Relaxed structures from a DFT study of interstitial H in amorphous In-Ga-Sn oxide (In:Ga:Sn = 4:1:1)

They can include metastable forms and reference structures, such as a clean host or a free molecule. Learned potentials proposed many of the starting structures, and made any amorphous part.

A periodic cell (Ga10HIn40O95Sn10, charge -1), relaxed in r2SCAN:
156
Lattice="12.6708 0 0 0 12.6708 0 0 0 12.6708" pbc="T T T"
In 1.746 10.515 0.131
O 10.584 10.518 0.061
O 2.877 1.578 0.157
In 12.472 4.183 0.156
O 7.928 6.01 0.169
In 0.555 7.553 0.183
Ga 3.422 3.349 0.35
In 9.882 7.008 0.327
O 7.703 1.286 0.402
O 5.242 6.307 0.38
In 9.473 2.51 0.581
O 7.55 10.762 0.718
Sn 6.431 4.565 0.788
O 4.939 12.497 0.781
Ga 1.212 1.35 1.031
In 5.343 10.421 1.014
O 1.85 3.915 1.11
O 5.05 3.066 1.184
O 2.598 7.124 1.26
O 1.233 12.19 1.258
O 0.018 5.9 1.519
O 10.25 0.841 1.569
O 11.141 3.406 1.578
O 8.082 3.695 1.623
O 6.483 8.256 1.577
O 0.48 9.269 1.554
O 3.334 9.98 1.592
In 8.45 12.451 1.722
O 9.911 8.147 2.03
In 11.178 10.11 2.074
In 5.336 1.162 2.298
Sn 1.922 5.535 2.374
In 5.072 6.921 2.472
In 7.841 9.506 2.624
O 3.846 5.086 2.678
O 0.777 1.632 2.825
O 6.383 5.238 2.828
In 2.191 8.738 2.86
O 9.348 10.932 2.9
O 6.064 10.655 2.954
O 7.158 0.623 3.105
In 11.498 4.745 3.085
Ga 8.091 4.618 3.212
In 11.246 1.166 3.337
O 3.76 0.102 3.445
O 9.567 5.621 3.45
In 1.528 12.233 3.376
O 12.044 11.829 3.517
O 0.874 4.571 3.802
O 4.271 8.284 3.834
O 1.83 6.957 3.889
Ga 4.722 4.063 3.962
O 11.222 9.235 4.04
O 5.618 2.437 4.069
O 11.79 6.547 4.144
Sn 10.074 7.583 4.052
O 8.112 8.18 4.179
In 4.459 10.581 4.155
O 2.191 10.369 4.302
Ga 7.603 1.714 4.487
O 11.58 2.979 4.495
O 9.505 1.027 4.605
O 8.285 3.454 4.593
In 1.165 2.772 4.791
O 3.292 3.083 5.015
O 1.646 0.695 5.246
O 4.771 5.426 5.216
In 10.976 10.905 5.191
In 3.921 1.026 5.338
Sn 0.603 6.18 5.377
In 10.039 3.709 5.784
In 4.701 7.509 5.794
O 5.96 9.286 5.89
O 4.556 11.71 5.908
O 9.778 7.528 6.068
O 11.543 0.096 6.231
In 7.824 8.347 6.247
O 7.52 1.158 6.265
O 1.551 4.644 6.338
In 1.544 9.873 6.325
O 11.641 5.092 6.497
O 9.271 11.2 6.503
Sn 9.52 0.571 6.581
H 6.178 3.76 6.578
O 1.082 7.687 6.551
O 12.197 10.017 6.613
In 3.619 4.525 6.707
Ga 0.571 0.405 6.802
O 3.422 9.111 6.758
O 6.583 6.762 6.957
O 8.821 4.836 7.078
Ga 7 4.927 7.199
O 4.41 1.537 7.316
O 10.264 2.313 7.297
Sn 4.966 10.337 7.347
O 1.041 2.127 7.364
O 3.863 6.526 7.495
In 10.21 6.264 7.642
O 1.519 11.736 7.618
In 6.308 0.816 7.907
In 0.221 4.036 7.957
O 8.595 8.958 8.088
O 6.629 11.414 8.094
In 2.21 7.515 8.336
In 11.913 9.32 8.503
Sn 8.692 10.944 8.536
O 8.995 0.292 8.582
In 2.865 1.907 8.695
O 3.609 3.957 8.728
O 11.566 7.35 8.751
O 5.476 8.931 8.783
O 1.165 5.756 8.888
O 1.362 9.361 8.855
O 3.966 11.16 8.937
O 6.424 4.976 8.997
In 5.401 6.842 9.002
O 11.273 4.198 9.273
O 6.919 2.044 9.423
In 10.231 2.283 9.351
O 10.533 10.524 9.417
Sn 2.027 11.199 9.59
O 9.313 6.268 9.719
O 1.299 3.171 9.866
O 1.901 0.545 9.957
O 11.667 0.932 10.027
In 5.425 3.473 10.043
In 8.322 8.114 9.961
O 3.469 6.738 10.161
Sn 2.349 4.926 10.263
O 7.821 10.213 10.313
In 5.61 10.384 10.285
O 4.235 1.788 10.353
In 11.618 6.046 10.394
Ga 0.568 1.636 10.627
O 6.637 7.144 10.669
O 5.907 12.321 10.93
In 8.492 4.835 10.986
O 0.516 11.088 10.999
In 7.644 0.923 11.055
O 9.197 2.741 11.084
In 11.207 11.739 11.057
O 3.212 11.283 11.409
O 9.182 12.213 11.356
O 3.778 4.296 11.497
O 0.817 5.54 11.534
O 6.728 3.894 11.622
Sn 4.145 0.352 11.7
O 11.478 7.657 11.788
O 1.954 8.661 11.76
O 5.272 9.105 11.99
Ga 8.785 10.433 12.043
O 10.505 5.099 12.061
In 3.711 7.623 12.088
O 8.564 8.465 12.073
O 0.152 2.083 12.366
Ga 6.785 7.58 12.502

A periodic cell (Ga10HIn40O95Sn10, charge -1), relaxed in HSE06:
156
Lattice="12.6708 0 0 0 12.6708 0 0 0 12.6708" pbc="T T T"
In 1.743 10.525 0.136
O 10.578 10.514 0.05
O 2.894 1.577 0.177
In 12.509 4.196 0.16
O 7.939 6.023 0.163
In 0.554 7.566 0.197
Ga 3.436 3.348 0.341
In 9.889 7.026 0.3
O 7.75 1.289 0.352
O 5.249 6.31 0.389
In 9.486 2.519 0.575
O 7.526 10.773 0.7
Sn 6.44 4.574 0.782
O 4.952 12.521 0.792
Ga 1.226 1.34 1.033
In 5.328 10.44 1.009
O 1.881 3.942 1.108
O 5.065 3.081 1.174
O 2.617 7.129 1.264
O 1.236 12.186 1.278
O 11.141 3.462 1.54
O 0.05 5.91 1.514
O 10.234 0.88 1.608
O 8.094 3.71 1.597
O 6.487 8.264 1.573
O 0.476 9.274 1.561
O 3.329 9.993 1.596
In 8.443 12.465 1.687
O 9.97 8.101 2.025
In 11.146 10.068 2.063
In 5.313 1.173 2.326
Sn 1.937 5.548 2.373
In 5.091 6.916 2.473
In 7.801 9.535 2.636
O 3.85 5.097 2.717
O 0.78 1.631 2.823
O 6.41 5.252 2.808
In 2.2 8.74 2.848
O 9.326 10.927 2.817
O 6.029 10.658 2.953
O 7.166 0.658 3.07
In 11.5 4.756 3.078
Ga 8.102 4.604 3.202
In 11.236 1.148 3.364
In 1.518 12.234 3.39
O 3.746 0.114 3.469
O 9.571 5.609 3.475
O 12.046 11.846 3.568
O 0.873 4.58 3.787
O 4.281 8.264 3.838
O 1.811 6.969 3.871
Ga 4.694 4.051 3.999
Sn 10.067 7.578 4.05
O 11.16 9.26 4.045
O 5.597 2.437 4.069
O 11.783 6.547 4.152
O 8.127 8.211 4.168
In 4.444 10.57 4.167
O 2.191 10.365 4.299
Ga 7.631 1.688 4.488
O 11.573 2.977 4.481
O 9.516 0.994 4.638
O 8.313 3.424 4.567
In 1.165 2.774 4.743
O 3.276 3.073 5.043
O 4.761 5.412 5.249
In 11.009 10.905 5.233
O 1.629 0.712 5.254
In 3.895 1.014 5.362
Sn 0.603 6.189 5.363
In 10.04 3.699 5.792
In 4.707 7.507 5.803
O 5.959 9.278 5.9
O 4.54 11.69 5.91
O 9.759 7.509 6.059
In 7.818 8.332 6.237
O 11.542 0.081 6.305
O 7.52 1.129 6.26
O 1.54 4.661 6.318
In 1.56 9.871 6.326
H 6.222 3.741 6.541
O 11.636 5.08 6.496
O 1.098 7.676 6.541
O 9.287 11.191 6.508
Sn 9.518 0.554 6.609
O 12.222 9.976 6.612
In 3.587 4.549 6.724
O 3.427 9.115 6.747
Ga 0.578 0.419 6.825
O 6.577 6.762 6.938
O 8.82 4.84 7.068
Ga 6.995 4.932 7.188
O 4.402 1.487 7.334
O 10.218 2.308 7.315
O 1.043 2.132 7.397
Sn 4.964 10.328 7.352
O 3.855 6.545 7.502
In 10.209 6.255 7.63
O 1.511 11.722 7.619
In 6.315 0.807 7.898
In 0.239 4.051 7.946
O 8.568 8.948 8.081
O 6.615 11.408 8.09
In 2.201 7.516 8.334
In 11.925 9.303 8.5
Sn 8.686 10.921 8.527
O 8.97 0.254 8.583
In 2.873 1.914 8.709
O 3.598 3.948 8.72
O 11.553 7.339 8.747
O 5.473 8.926 8.781
O 1.192 5.749 8.878
O 1.361 9.352 8.871
O 6.352 4.978 8.959
In 5.381 6.845 9.01
O 3.953 11.117 8.951
O 11.301 4.21 9.263
O 6.896 2.014 9.434
In 10.274 2.318 9.361
O 10.54 10.507 9.389
Sn 2.024 11.205 9.591
O 9.289 6.264 9.71
O 1.886 0.549 9.929
O 1.306 3.177 9.878
In 8.301 8.102 9.95
O 11.659 0.945 10.06
In 5.435 3.468 10.051
O 3.458 6.738 10.177
Sn 2.351 4.924 10.264
O 7.822 10.201 10.298
In 5.615 10.372 10.281
O 4.234 1.79 10.375
In 11.622 6.053 10.392
Ga 0.574 1.641 10.629
O 6.612 7.174 10.669
O 5.902 12.301 10.941
In 7.659 0.889 11.027
In 8.535 4.837 11.02
O 0.517 11.1 10.992
In 11.201 11.713 11.03
O 9.221 2.76 11.073
O 9.187 12.189 11.339
O 3.184 11.324 11.419
O 3.776 4.288 11.483
O 0.813 5.535 11.516
O 6.739 3.943 11.606
Sn 4.161 0.354 11.713
O 11.499 7.656 11.783
O 1.955 8.669 11.795
O 10.515 5.131 12.042
O 5.245 9.127 11.996
Ga 8.775 10.426 12.042
In 3.711 7.633 12.091
O 8.563 8.465 12.058
O 0.188 2.098 12.371
Ga 6.789 7.576 12.506

A periodic cell (Ga10HIn40O95Sn10, charge -1), relaxed in r2SCAN:
156
Lattice="12.6708 0 0 0 12.6708 0 0 0 12.6708" pbc="T T T"
O 7.917 5.932 0.035
O 2.866 1.61 0.091
O 10.588 10.443 0.072
In 1.739 10.482 0.128
In 12.478 4.181 0.16
In 0.526 7.52 0.202
Ga 3.448 3.357 0.305
O 5.23 6.213 0.324
In 9.852 6.953 0.259
O 7.537 1.195 0.659
In 9.494 2.414 0.724
Sn 6.469 4.529 0.681
O 7.553 10.706 0.733
O 4.843 12.469 0.755
Ga 1.232 1.334 1.029
In 5.31 10.405 0.96
O 5.051 3.119 1.198
O 1.95 3.96 1.158
O 2.745 7.093 1.327
O 1.27 12.181 1.254
O 0.064 5.887 1.537
O 6.503 8.132 1.508
O 11.158 3.409 1.592
O 8.1 3.703 1.58
O 0.496 9.232 1.558
O 3.324 9.952 1.55
O 10.242 0.756 1.675
In 8.453 12.346 1.865
O 9.892 8.047 2.009
In 11.197 10.049 2.08
In 5.501 1.125 2.182
Sn 1.977 5.546 2.435
In 5.061 6.898 2.421
In 7.83 9.394 2.542
O 0.796 1.628 2.82
O 6.368 5.16 2.828
In 2.236 8.753 2.878
O 6.044 10.533 2.887
O 9.354 10.803 2.948
In 11.512 4.732 3.1
O 3.864 5.23 3.098
Ga 8.08 4.565 3.203
O 7.117 0.394 3.279
O 3.801 0.109 3.427
In 11.287 1.112 3.42
In 1.584 12.243 3.378
O 12.082 11.78 3.516
O 9.551 5.545 3.555
O 0.877 4.586 3.821
O 4.307 8.262 3.833
O 1.782 7.001 3.903
O 5.65 2.31 4.021
Ga 4.92 4.002 3.986
O 11.225 9.185 4.039
Sn 10.047 7.549 4.053
O 11.763 6.517 4.174
O 8.073 8.141 4.153
In 4.518 10.738 4.162
O 2.241 10.383 4.31
O 11.584 2.968 4.495
O 9.495 0.944 4.613
Ga 7.59 1.609 4.551
O 8.258 3.363 4.554
In 1.196 2.78 4.768
O 3.322 3.154 4.964
O 1.667 0.729 5.241
In 10.95 10.881 5.169
In 4.015 1.128 5.303
Sn 0.593 6.19 5.396
O 5.441 4.767 5.634
In 10.001 3.714 5.746
In 4.661 7.784 5.81
O 5.958 9.554 5.837
O 4.501 11.842 5.929
O 9.746 7.631 6.066
O 11.558 0.098 6.174
In 7.836 8.61 6.175
In 1.54 9.923 6.327
O 7.557 1.242 6.38
O 1.523 4.64 6.359
O 11.554 5.102 6.531
O 1.063 7.73 6.532
O 9.267 11.212 6.531
Sn 9.557 0.596 6.607
O 12.193 10.057 6.61
In 3.632 4.438 6.726
Ga 0.573 0.422 6.778
Ga 6.818 5.221 6.804
O 6.492 7.054 6.804
O 3.433 9.245 6.807
O 8.621 4.935 6.868
O 4.451 1.751 7.29
O 10.353 2.344 7.259
O 3.773 6.537 7.27
O 1.04 2.117 7.394
Sn 4.98 10.524 7.367
In 10.118 6.318 7.602
O 1.507 11.773 7.644
In 0.144 3.988 7.949
O 8.55 9.011 8.083
In 6.437 1.051 8.188
O 6.638 11.528 8.159
H 8.453 3.951 8.312
In 2.136 7.489 8.315
O 6.02 4.947 8.477
In 11.885 9.355 8.495
O 9.015 0.345 8.619
Sn 8.663 10.988 8.576
In 2.865 1.878 8.677
O 11.526 7.386 8.703
O 5.445 9.001 8.737
O 3.472 3.982 8.752
O 1.053 5.765 8.908
In 5.307 6.914 8.881
O 1.346 9.37 8.852
O 3.965 11.266 8.968
O 8.35 3.426 9.132
O 11.272 4.161 9.335
In 10.156 2.259 9.382
O 10.513 10.557 9.432
O 9.291 6.265 9.647
Sn 2.015 11.201 9.599
O 1.258 3.155 9.888
In 5.362 3.583 9.938
In 8.275 8.077 9.911
O 11.654 0.915 10.045
O 1.959 0.555 10.051
O 3.425 6.743 10.063
Sn 2.283 4.91 10.243
O 4.362 1.771 10.265
In 11.647 6.055 10.327
O 7.805 10.194 10.333
In 5.604 10.395 10.288
O 6.572 7.056 10.544
Ga 0.546 1.629 10.643
In 8.641 4.629 10.896
O 0.51 11.083 11.017
O 5.906 12.33 10.978
In 11.192 11.735 11.091
In 7.625 0.886 11.274
O 9.226 2.474 11.338
O 3.77 4.307 11.443
O 3.222 11.223 11.407
O 6.725 3.805 11.491
O 9.164 12.171 11.452
Sn 4.084 0.349 11.649
O 0.832 5.546 11.565
O 11.47 7.624 11.767
O 1.935 8.593 11.781
O 10.532 5.064 12.004
O 8.521 8.403 12.029
O 5.277 9.037 11.956
In 3.696 7.566 12.052
Ga 8.783 10.373 12.056
O 0.159 2.091 12.394
Ga 6.751 7.501 12.404

A periodic cell (Ga10HIn40O95Sn10, charge -1), relaxed in HSE06:
156
Lattice="12.6708 0 0 0 12.6708 0 0 0 12.6708" pbc="T T T"
O 7.926 5.935 0.039
O 10.571 10.437 0.043
O 2.88 1.602 0.12
In 1.715 10.495 0.138
In 12.512 4.203 0.157
In 9.846 6.947 0.226
In 0.479 7.545 0.194
Ga 3.464 3.352 0.295
O 5.257 6.198 0.338
O 7.615 1.223 0.539
In 9.499 2.442 0.68
Sn 6.48 4.522 0.68
O 7.494 10.711 0.696
O 4.857 12.5 0.782
Ga 1.236 1.325 1.025
In 5.272 10.432 0.951
O 1.986 3.996 1.15
O 5.064 3.115 1.194
O 1.25 12.18 1.276
O 2.863 7.102 1.382
O 11.147 3.49 1.546
O 0.121 5.915 1.52
O 6.49 8.132 1.53
O 8.106 3.713 1.571
O 0.475 9.234 1.562
O 3.296 9.994 1.57
O 10.236 0.816 1.68
In 8.447 12.384 1.752
O 9.997 7.974 1.992
In 11.133 9.979 2.047
In 5.415 1.123 2.259
Sn 2.002 5.561 2.432
In 5.046 6.881 2.429
In 7.744 9.463 2.563
O 0.803 1.636 2.81
O 9.31 10.814 2.802
O 6.365 5.138 2.851
In 2.239 8.757 2.866
O 5.977 10.572 2.889
In 11.511 4.748 3.091
O 7.149 0.469 3.185
Ga 8.085 4.545 3.204
O 3.861 5.221 3.156
In 11.261 1.106 3.424
In 1.55 12.25 3.397
O 3.767 0.121 3.47
O 9.547 5.534 3.577
O 12.077 11.819 3.582
O 0.875 4.599 3.798
O 1.761 7.015 3.875
O 4.312 8.248 3.858
Ga 4.927 3.994 4.028
Sn 10.033 7.546 4.038
O 11.135 9.225 4.036
O 5.616 2.288 4.064
O 8.095 8.199 4.131
O 11.757 6.527 4.172
In 4.464 10.733 4.173
O 2.223 10.383 4.311
O 11.576 2.968 4.464
O 8.285 3.323 4.535
O 9.511 0.898 4.64
Ga 7.625 1.571 4.55
In 1.203 2.781 4.7
O 3.305 3.139 5.015
In 11.003 10.885 5.223
O 1.64 0.752 5.251
In 3.991 1.119 5.358
Sn 0.594 6.204 5.372
In 10.003 3.704 5.744
O 5.432 4.719 5.691
In 4.674 7.803 5.831
O 5.973 9.552 5.86
O 4.487 11.817 5.933
O 9.715 7.587 6.044
In 7.834 8.586 6.168
O 11.561 0.062 6.276
O 1.513 4.669 6.334
In 1.56 9.922 6.339
O 7.561 1.196 6.376
O 11.546 5.089 6.517
O 1.106 7.715 6.515
O 9.282 11.191 6.527
Sn 9.561 0.571 6.626
O 12.221 9.986 6.613
In 3.596 4.472 6.731
Ga 0.583 0.441 6.809
Ga 6.809 5.215 6.841
O 6.487 7.041 6.781
O 3.447 9.258 6.802
O 8.613 4.925 6.856
O 10.333 2.331 7.246
O 4.453 1.659 7.342
O 3.786 6.555 7.288
O 1.05 2.124 7.437
Sn 4.989 10.524 7.379
In 10.117 6.303 7.587
O 1.498 11.752 7.645
In 0.169 4.008 7.929
O 8.536 8.993 8.075
In 6.464 1.043 8.206
O 6.642 11.518 8.16
H 8.489 3.976 8.291
In 2.139 7.485 8.313
O 6.033 4.969 8.525
In 11.906 9.325 8.507
O 9.049 0.3 8.613
Sn 8.67 10.962 8.557
In 2.875 1.886 8.706
O 3.491 3.974 8.743
O 11.541 7.357 8.681
O 5.449 8.991 8.736
O 1.102 5.751 8.89
In 5.296 6.915 8.913
O 1.355 9.354 8.875
O 3.956 11.213 8.991
O 8.396 3.458 9.112
O 11.307 4.166 9.306
In 10.181 2.284 9.366
O 10.522 10.526 9.405
O 9.277 6.276 9.624
Sn 2.01 11.208 9.604
O 1.28 3.163 9.903
In 5.385 3.55 9.941
In 8.265 8.074 9.911
O 1.922 0.554 10.014
O 11.641 0.929 10.073
O 3.423 6.748 10.088
Sn 2.298 4.906 10.244
O 4.327 1.782 10.326
In 11.645 6.045 10.313
O 7.813 10.179 10.313
In 5.618 10.374 10.289
Ga 0.542 1.643 10.638
O 6.556 7.105 10.565
In 8.648 4.633 10.877
O 0.497 11.073 11.005
O 5.888 12.288 11.009
In 11.176 11.716 11.054
In 7.638 0.882 11.18
O 9.259 2.506 11.299
O 3.776 4.306 11.436
O 3.174 11.27 11.43
O 9.158 12.154 11.424
O 6.732 3.851 11.482
O 0.826 5.547 11.536
Sn 4.103 0.346 11.677
O 11.461 7.622 11.735
O 1.936 8.582 11.85
O 10.534 5.085 11.966
O 8.514 8.401 12.03
O 5.237 9.058 11.973
Ga 8.76 10.37 12.05
In 3.701 7.564 12.071
O 0.193 2.118 12.394
Ga 6.761 7.494 12.432
